Relaxed crystal structures

Y6NiI10 (P-1), relaxed in PBE:
{"group": "P-1", "cell": {"a": 7.704, "b": 9.669, "c": 9.699, "alpha": 106.8, "beta": 96.55, "gamma": 104.1}, "sites": [["Y", "2i", 0.0355, 0.7212, 0.9178], ["Y", "2i", 0.1144, 0.0418, 0.7636], ["Y", "2i", 0.3375, 0.1189, 0.1602], ["Ni", "1a", 0, 0, 0], ["I", "2i", 0.0876, 0.3738, 0.8199], ["I", "2i", 0.2335, 0.7472, 0.6582], ["I", "2i", 0.2541, 0.0849, 0.4607], ["I", "2i", 0.3417, 0.4465, 0.2721], ["I", "2i", 0.4555, 0.8137, 0.0938]]}

YNiBi (F-43m), relaxed in PBE:
{"group": "F-43m", "cell": {"a": 6.493}, "sites": [["Y", "4a", 0, 0, 0], ["Bi", "4b", 0.5, 0.5, 0.5], ["Ni", "4c", 0.25, 0.25, 0.25]]}

LiYPtPb (F-43m), relaxed in PBE:
{"group": "F-43m", "cell": {"a": 6.846}, "sites": [["Y", "4a", 0, 0, 0], ["Pb", "4b", 0.5, 0.5, 0.5], ["Pt", "4c", 0.25, 0.25, 0.25], ["Li", "4d", 0.75, 0.75, 0.75]]}

YRhTe (Pnma), relaxed in PBE:
{"group": "Pnma", "cell": {"a": 7.228, "b": 4.497, "c": 7.971}, "sites": [["Y", "4c", 0.0013, 0.25, 0.6881], ["Rh", "4c", 0.2885, 0.25, 0.4222], ["Te", "4c", 0.1929, 0.25, 0.1007]]}
